Relaxed surfaces of Au2Cu2O3 (I41/amd)

Miller indices refer to the conventional cell with roughly a = 5.9 Å, c = 10.6 Å. A slab's termination, or an adsorbate's site, needn't be the most stable one. Unless it was free, the lattice is the bulk crystal's, which may come from another functional.

A (101) slab (16 Au, 16 Cu and 24 O atoms), relaxed in r2SCAN with the first 28 atoms held:
56
Lattice="6.7321 0 0 -1.4275 10.6794 0 0 0 23.3294" pbc="T T F"
O 3.686 3.147 9.678
O -0.394 8.486 9.678
Au 0.708 1.292 10.339
Cu 2.056 3.958 10.344
Au 3.361 6.631 10.339
Cu 4.708 9.297 10.344
Au 4.085 1.278 10.356
Au 5.418 3.957 10.353
Au 0.005 6.618 10.356
Au 1.338 9.296 10.353
O 0.42 4.753 11.037
O 3.073 10.093 11.037
O 1.108 1.083 12.316
O 2.397 3.772 12.292
O 3.76 6.423 12.316
O 5.049 9.111 12.292
Cu 2.737 1.925 12.942
Au 6.108 1.934 12.939
Cu 4.081 4.612 12.928
Au 2.028 7.273 12.939
Cu 5.39 7.265 12.942
Cu 0.001 9.952 12.928
Cu 0.713 4.591 12.955
Cu 3.365 9.931 12.955
O 4.373 2.79 13.548
O 0.293 8.13 13.548
O 3.11 0.089 13.588
O 5.763 5.428 13.588
O -0.273 5.113 7.16
O 2.379 10.453 7.16
O 5.013 2.498 7.32
O 0.933 7.837 7.32
Au 2.103 0.606 7.712
Au 4.756 5.945 7.712
Cu 5.361 0.651 7.799
Cu -0.029 3.343 7.793
Cu 3.416 3.291 7.789
Cu 1.281 5.99 7.799
Cu -0.664 8.63 7.789
Cu 2.623 8.683 7.793
O 0.353 1.473 8.32
O 1.738 4.12 8.327
O 3.006 6.812 8.32
O 4.391 9.46 8.327
O 1.05 4.429 14.974
O 3.702 9.769 14.974
Cu -0.609 5.254 15.5
Cu 2.044 10.594 15.5
Au 5.406 2.261 15.57
Au 1.494 2.538 15.639
Au 2.825 5.218 15.644
Au 1.326 7.601 15.57
Au 4.146 7.878 15.639
Au -1.254 10.558 15.644
O 1.942 0.659 16.255
O 4.594 5.999 16.255

A (100) slab (32 Au, 32 Cu and 48 O atoms, net moment 0.3 μB), relaxed in r2SCAN:
112
Lattice="10.4815 0 0 0 11.9243 0 0 0 26.1333" pbc="T T F"
O 9.394 1.337 7.068
Cu 7.716 1.353 7.842
Au 8.154 3.884 7.838
Au 7.958 10.655 7.891
Au 10.353 11.712 7.9
Au 0 2.752 8.026
Cu 7.045 6.063 8.192
O 0.823 10.122 8.589
O 3.533 1.434 8.681
O 6.086 1.436 8.72
O 0.876 4.419 8.715
O 5.815 4.592 8.657
O 3.316 7.519 8.668
Au 9.849 8.756 8.707
O 5.866 10.334 8.681
Cu 4.675 2.946 8.818
Au 9.907 5.803 8.825
O 8.456 7.257 8.817
Cu 4.579 8.907 8.843
Cu 4.699 11.879 8.798
Cu 4.438 5.989 8.932
O 5.778 7.429 8.949
O 3.475 10.411 8.945
O 3.422 4.393 9.062
Au 1.983 1.399 9.93
Au 1.873 7.442 10.014
Cu 1.955 10.342 10.094
Cu 1.968 4.371 10.204
Cu 7.172 1.45 10.287
Cu 7.175 7.474 10.332
Au 7.022 4.396 10.353
Au 7.01 10.344 10.392
O 0.527 1.397 11.407
O 0.496 7.356 11.54
Cu 9.752 2.895 11.647
O 0.585 4.369 11.604
O 0.565 10.353 11.572
Cu 9.756 11.827 11.649
O 8.459 1.406 11.697
O 3.123 4.429 11.721
Cu 9.724 5.849 11.7
Cu 9.742 8.873 11.682
O 3.133 10.371 11.656
Au 4.493 11.868 11.746
O 5.85 1.438 11.815
Au 4.51 2.942 11.782
O 8.433 4.351 11.839
Au 4.527 5.913 11.781
O 5.902 7.405 11.83
O 8.449 7.38 11.803
Au 4.516 8.888 11.766
O 8.468 10.364 11.825
Au 1.878 1.421 12.956
Au 1.887 7.355 13.017
Cu 1.878 10.359 13.071
Cu 7.118 1.4 13.222
Cu 1.877 4.397 13.155
Cu 7.119 7.363 13.306
Au 7.118 4.376 13.421
Au 7.128 10.366 13.36
O 3.192 1.445 14.538
O 0.661 10.317 14.547
Au 9.751 2.854 14.595
O 0.61 4.358 14.562
Au 9.734 5.853 14.631
O 3.228 7.357 14.552
Au 9.757 8.833 14.611
O 3.208 10.341 14.574
Au 9.768 11.808 14.596
O 8.364 1.368 14.656
Cu 4.512 2.901 14.73
O 3.218 4.391 14.68
Cu 4.515 5.894 14.728
O 8.374 7.351 14.721
Cu 4.501 8.848 14.695
Cu 4.483 11.872 14.677
O 5.825 1.428 14.773
O 5.806 7.368 14.804
O 5.736 10.365 14.837
O 5.768 4.4 14.97
Au 1.781 1.401 16.023
Au 1.769 7.378 15.984
Cu 1.934 10.247 16.045
Cu 1.931 4.346 16.09
Cu 7.209 1.425 16.173
Cu 7.196 7.38 16.283
Au 7.224 4.398 16.447
Au 7.114 10.279 16.363
O 8.662 1.404 17.315
O 8.715 7.31 17.432
O 0.537 10.292 17.428
Cu 9.678 11.732 17.445
Cu 9.819 8.814 17.534
Cu 9.916 2.851 17.559
Cu 9.939 5.842 17.579
O 3.215 10.464 17.56
Au 4.666 11.918 17.552
O 0.574 1.205 17.72
O 6.117 1.378 17.662
O 0.846 4.361 17.657
O 8.774 4.363 17.695
O 0.625 7.388 17.696
Au 4.608 8.965 17.67
O 8.557 10.202 17.709
O 6.064 7.599 17.788
Cu 1.804 11.658 18.185
Au 5.241 3.044 18.351
Au 2.913 1.913 18.539
Cu 2.475 4.443 18.534
Au 5.112 6.009 18.477
Au 2.717 7.066 18.486
O 4.153 4.46 19.309

A (101) slab (16 Au, 16 Cu and 24 O atoms), relaxed in r2SCAN with the first 28 atoms held:
56
Lattice="6.7321 0 0 -1.4275 10.6794 0 0 0 23.3127" pbc="T T F"
O 1.108 1.083 9.748
O 2.397 3.772 9.725
O 3.76 6.423 9.748
O 5.049 9.111 9.725
Cu 2.737 1.925 10.375
Au 6.108 1.934 10.372
Cu 0.713 4.591 10.387
Cu 4.081 4.612 10.361
Au 2.028 7.273 10.372
Cu 5.39 7.265 10.375
Cu 3.365 9.931 10.387
Cu 0.001 9.952 10.361
O 3.11 0.089 11.02
O 4.373 2.79 10.98
O 5.763 5.428 11.02
O 0.293 8.13 10.98
O 1.034 4.433 12.292
O 3.686 9.773 12.292
Au 1.433 2.565 12.971
Au 4.788 2.578 12.953
Cu -0.596 5.244 12.959
Au 2.766 5.243 12.967
Au 0.708 7.918 12.953
Au 4.085 7.904 12.971
Au -1.314 10.583 12.967
Cu 2.056 10.584 12.959
O 1.848 0.7 13.652
O 4.5 6.04 13.652
O 3.58 3.207 7.053
O -0.5 8.546 7.053
Au 4.004 1.32 7.677
Au 0.044 1.508 7.726
Au 5.35 3.976 7.672
Au -0.076 6.659 7.677
Au 2.696 6.847 7.726
Au 1.27 9.316 7.672
Cu 2.078 4.004 7.806
Cu 4.73 9.344 7.806
O 0.383 4.769 8.349
O 3.035 10.109 8.349
O 5.145 2.389 14.975
O -0.314 5.076 14.988
O 1.065 7.729 14.975
O 2.338 10.416 14.988
Cu 5.533 0.52 15.5
Cu 2.085 0.559 15.546
Cu 0.126 3.205 15.517
Cu 1.454 5.86 15.5
Cu 4.737 5.898 15.546
Cu 2.779 8.544 15.517
Au 3.395 3.247 15.597
Au -0.684 8.587 15.597
O 0.489 1.358 15.98
O 3.142 6.697 15.98
O 1.692 4.082 16.138
O 4.344 9.422 16.138

A (112) slab (16 Au, 16 Cu and 24 O atoms), relaxed in r2SCAN:
56
Lattice="6.7321 0 0 0 8.4123 0 0 0 27.4804" pbc="T T F"
O 4.401 7.121 7.124
O 1.246 5.253 7.245
Au 6.213 6.179 7.172
Cu 2.822 6.218 7.437
Au 0.897 8.091 8.504
Au 4.813 8.323 8.687
Cu 1.4 4.259 8.865
O 6.443 3.311 8.96
O 3.19 5.126 9.006
Cu 4.884 4.248 9.068
Au 3.483 2.083 10.347
O 5.2 1.033 10.351
Cu 0.072 2.131 10.424
O 1.757 3.117 10.4
O 1.973 7.531 10.413
Cu 3.531 6.393 10.513
O 5.216 5.44 10.596
Au 0.276 6.414 10.616
Cu 5.511 0.046 12.032
Cu 2.151 0.087 12.071
O 0.443 1.097 12.056
Au 2.182 4.183 12.084
O 3.825 7.451 12.13
Au 5.533 4.285 12.207
O 5.826 7.374 13.643
O 2.426 1.073 13.717
Cu 0.816 2.147 13.716
Au 0.836 6.332 13.723
Au 4.16 2.126 13.758
O 5.902 3.168 13.837
O 2.57 5.279 13.763
Cu 4.18 6.353 13.764
Au 6.195 0.079 15.274
O 1.171 3.245 15.35
Cu 2.845 4.293 15.409
Cu 6.218 4.252 15.448
O 4.553 5.303 15.425
Au 2.814 8.389 15.396
O 6.512 1.234 16.884
Au 4.72 2.207 16.864
Cu 1.466 2.187 16.967
O 3.023 3.325 17.068
O 6.529 5.239 17.129
Au 1.513 6.29 17.133
Cu 4.924 6.337 17.057
O 3.239 7.323 17.08
Cu 0.112 0.042 18.413
O 1.807 0.92 18.474
O 5.285 7.517 18.52
Cu 3.596 0.053 18.616
Au 0.183 4.117 18.793
Au 4.099 3.885 18.977
Cu 2.174 2.012 20.044
O 3.75 1.046 20.236
Au 5.516 1.973 20.308
O 0.595 2.915 20.357

A (213) slab (40 Au, 40 Cu and 60 O atoms), relaxed in r2SCAN with the first 56 atoms held:
140
Lattice="6.7321 0 0 -1.4275 26.0803 0 0 0 24.3206" pbc="T T F"
O 5.113 11.161 10.235
O 1.034 24.201 10.235
O 3.824 4.633 10.264
O -0.256 17.673 10.264
Cu 2.14 5.649 10.546
Cu 5.508 5.657 10.514
Au 0.113 12.172 10.533
Cu 3.484 12.17 10.525
Cu 1.429 18.697 10.514
Cu 4.792 18.689 10.546
Cu -0.596 25.21 10.525
Au 2.766 25.213 10.533
O 5.928 0.135 10.844
O 0.458 6.668 10.795
O 1.848 13.175 10.844
O 3.11 19.708 10.795
O 2.535 2.176 11.354
O 5.187 15.216 11.354
Au 0.803 3.204 11.588
Cu 4.165 3.197 11.594
Au 2.136 9.721 11.579
Au 5.513 9.716 11.601
Cu 0.085 16.238 11.594
Au 3.455 16.244 11.588
Au 1.433 22.756 11.601
Au 4.788 22.762 11.579
O 5.801 4.231 11.806
O 1.721 17.271 11.806
O 2.461 6.261 12.357
O 3.824 12.773 12.386
O 5.113 19.301 12.357
O -0.256 25.814 12.386
Cu 2.856 0.757 12.636
Cu 0.831 7.27 12.647
Cu 5.508 13.797 12.636
Cu 3.484 20.31 12.647
Cu 6.22 0.749 12.668
Au 4.193 7.273 12.655
Cu 2.14 13.789 12.668
Au 0.113 20.313 12.655
O 4.538 1.768 12.917
O 0.458 14.809 12.917
O 5.928 8.276 12.966
O 1.848 21.316 12.966
O 2.535 10.316 13.476
O 5.187 23.356 13.476
Au 2.86 4.816 13.723
Au 6.216 4.821 13.701
Au 0.803 11.344 13.71
Cu 4.165 11.338 13.717
Au 2.136 17.862 13.701
Au 5.513 17.856 13.723
Cu 0.085 24.378 13.717
Au 3.455 24.384 13.71
O 5.801 12.371 13.928
O 1.721 25.412 13.928
O 1.16 11.951 7.149
O 3.812 24.992 7.149
Au -0.63 12.802 7.379
Au 2.023 25.842 7.379
Au 4.806 5.773 7.451
Au 0.726 18.813 7.451
O 1.681 0.741 7.601
Cu 2.734 12.854 7.564
O 4.333 13.781 7.601
Cu -1.346 25.894 7.564
Au 2.228 6.576 7.836
Au 4.88 19.616 7.836
O 4.895 2.886 7.994
O 0.815 15.926 7.994
Au -0.117 3.905 8.277
O -0.256 9.577 8.285
Au 2.536 16.946 8.277
O 2.396 22.617 8.285
Cu 4.887 10.508 8.441
Cu 1.386 10.561 8.411
Cu 0.807 23.548 8.441
Cu 4.038 23.601 8.411
Cu 3.358 3.812 8.489
Cu -0.722 16.852 8.489
O 1.676 4.71 8.722
O 3.155 11.341 8.695
O 4.328 17.75 8.722
O -0.925 24.381 8.695
O 5.274 7.123 9.205
O 1.194 20.163 9.205
Au 2.104 1.484 9.437
Au 5.438 1.537 9.41
Au 3.588 8.19 9.408
Au 4.757 14.524 9.437
Au 1.358 14.577 9.41
Au -0.492 21.23 9.408
Cu 0.119 8.121 9.492
Cu 2.771 21.161 9.492
O 1.802 9.121 9.668
O 4.454 22.162 9.668
O 1.162 7.895 14.506
O 3.815 20.935 14.506
O 6.51 1.239 14.565
O 2.431 14.279 14.565
Au 1.51 2.235 14.798
Cu 4.948 2.373 14.751
Cu 2.849 8.868 14.761
Cu 6.232 8.877 14.828
Au 4.162 15.275 14.798
Cu 0.869 15.414 14.751
Cu 2.153 21.917 14.828
Cu 5.502 21.908 14.761
O 4.546 9.839 14.918
O 0.467 22.88 14.918
O 3.234 3.239 14.958
O -0.846 16.279 14.958
O -0.166 5.659 15.536
O 2.486 18.699 15.536
Cu 1.572 6.484 15.778
Cu 4.224 19.524 15.778
Au 4.798 6.594 15.891
Au 2.828 12.787 15.919
Au 0.719 19.634 15.891
Au -1.252 25.827 15.919
O 3.09 7.546 16.129
Au -0.07 12.453 16.066
O -0.99 20.586 16.129
Au 2.582 25.493 16.066
O 5.323 3.297 16.43
O 1.243 16.338 16.43
Cu 0.283 4.048 16.52
Cu 2.936 17.088 16.52
Cu 3.662 4.233 16.579
Cu -0.417 17.273 16.579
O -0.326 9.429 16.683
Cu 4.833 10.44 16.725
O 2.327 22.469 16.683
Cu 0.753 23.48 16.725
O 1.949 4.906 16.824
O 4.601 17.947 16.824
Au 1.422 10.362 16.958
Au 4.074 23.402 16.958
O 3.242 11.273 17.186
O -0.838 24.313 17.186

A (213) slab (40 Au, 40 Cu and 60 O atoms), relaxed in r2SCAN with the first 56 atoms held:
140
Lattice="6.7321 0 0 -1.4275 26.0803 0 0 0 24.3206" pbc="T T F"
O 5.113 11.161 10.235
O 1.034 24.201 10.235
O 3.824 4.633 10.264
O -0.256 17.673 10.264
Cu 2.14 5.649 10.546
Cu 5.508 5.657 10.514
Au 0.113 12.172 10.533
Cu 3.484 12.17 10.525
Cu 1.429 18.697 10.514
Cu 4.792 18.689 10.546
Cu -0.596 25.21 10.525
Au 2.766 25.213 10.533
O 5.928 0.135 10.844
O 0.458 6.668 10.795
O 1.848 13.175 10.844
O 3.11 19.708 10.795
O 2.535 2.176 11.354
O 5.187 15.216 11.354
Au 0.803 3.204 11.588
Cu 4.165 3.197 11.594
Au 2.136 9.721 11.579
Au 5.513 9.716 11.601
Cu 0.085 16.238 11.594
Au 3.455 16.244 11.588
Au 1.433 22.756 11.601
Au 4.788 22.762 11.579
O 5.801 4.231 11.806
O 1.721 17.271 11.806
O 2.461 6.261 12.357
O 3.824 12.773 12.386
O 5.113 19.301 12.357
O -0.256 25.814 12.386
Cu 2.856 0.757 12.636
Cu 0.831 7.27 12.647
Cu 5.508 13.797 12.636
Cu 3.484 20.31 12.647
Cu 6.22 0.749 12.668
Au 4.193 7.273 12.655
Cu 2.14 13.789 12.668
Au 0.113 20.313 12.655
O 4.538 1.768 12.917
O 0.458 14.809 12.917
O 5.928 8.276 12.966
O 1.848 21.316 12.966
O 2.535 10.316 13.476
O 5.187 23.356 13.476
Au 2.86 4.816 13.723
Au 6.216 4.821 13.701
Au 0.803 11.344 13.71
Cu 4.165 11.338 13.717
Au 2.136 17.862 13.701
Au 5.513 17.856 13.723
Cu 0.085 24.378 13.717
Au 3.455 24.384 13.71
O 5.801 12.371 13.928
O 1.721 25.412 13.928
O 1.145 11.923 7.181
O 3.797 24.963 7.181
Au 4.909 5.824 7.337
Au 0.83 18.864 7.337
Au -0.641 12.78 7.403
Au 2.011 25.82 7.403
O 1.669 0.718 7.613
Au 2.337 6.549 7.559
Cu 2.721 12.831 7.587
O 4.321 13.758 7.613
Au 4.99 19.59 7.559
Cu -1.359 25.871 7.587
O 4.935 2.951 8.041
O 0.855 15.991 8.041
Au -0.066 3.966 8.33
O -0.271 9.556 8.294
Au 2.586 17.006 8.33
O 2.382 22.596 8.294
Cu 1.377 10.526 8.43
Cu 4.029 23.566 8.43
Cu 3.395 3.884 8.499
Cu 4.866 10.47 8.457
Cu -0.685 16.924 8.499
Cu 0.786 23.51 8.457
O 1.72 4.804 8.748
O 3.139 11.308 8.71
O 4.372 17.844 8.748
O -0.941 24.349 8.71
O 5.263 7.092 9.201
O 1.183 20.132 9.201
Au 2.101 1.486 9.437
Au 5.453 1.562 9.425
Au 3.55 8.118 9.404
Au 4.753 14.526 9.437
Au 1.373 14.602 9.425
Au -0.53 21.158 9.404
Cu 0.092 8.109 9.51
Cu 2.744 21.149 9.51
O 1.781 9.085 9.677
O 4.433 22.125 9.677
O 1.161 7.896 14.509
O 3.813 20.936 14.509
O 6.511 1.24 14.566
O 2.431 14.28 14.566
Au 1.51 2.235 14.799
Cu 4.949 2.374 14.751
Cu 2.847 8.869 14.76
Cu 6.229 8.877 14.827
Au 4.163 15.275 14.799
Cu 0.869 15.414 14.751
Cu 2.149 21.917 14.827
Cu 5.5 21.909 14.76
O 4.544 9.839 14.917
O 0.464 22.879 14.917
O 3.235 3.238 14.959
O -0.845 16.278 14.959
O -0.165 5.662 15.536
O 2.487 18.702 15.536
Cu 1.57 6.485 15.775
Cu 4.223 19.525 15.775
Au 4.796 6.594 15.888
Au 2.828 12.787 15.919
Au 0.716 19.634 15.888
Au -1.252 25.827 15.919
O 3.086 7.545 16.127
Au -0.068 12.454 16.065
O -0.994 20.585 16.127
Au 2.585 25.494 16.065
O 5.325 3.3 16.429
O 1.245 16.34 16.429
Cu 0.285 4.049 16.516
Cu 2.938 17.089 16.516
Cu 3.665 4.238 16.576
Cu -0.415 17.278 16.576
O -0.331 9.426 16.683
Cu 4.829 10.437 16.725
O 2.322 22.467 16.683
Cu 0.749 23.477 16.725
O 1.95 4.911 16.82
O 4.602 17.951 16.82
Au 1.418 10.359 16.957
Au 4.07 23.399 16.957
O 3.238 11.27 17.184
O -0.842 24.31 17.184
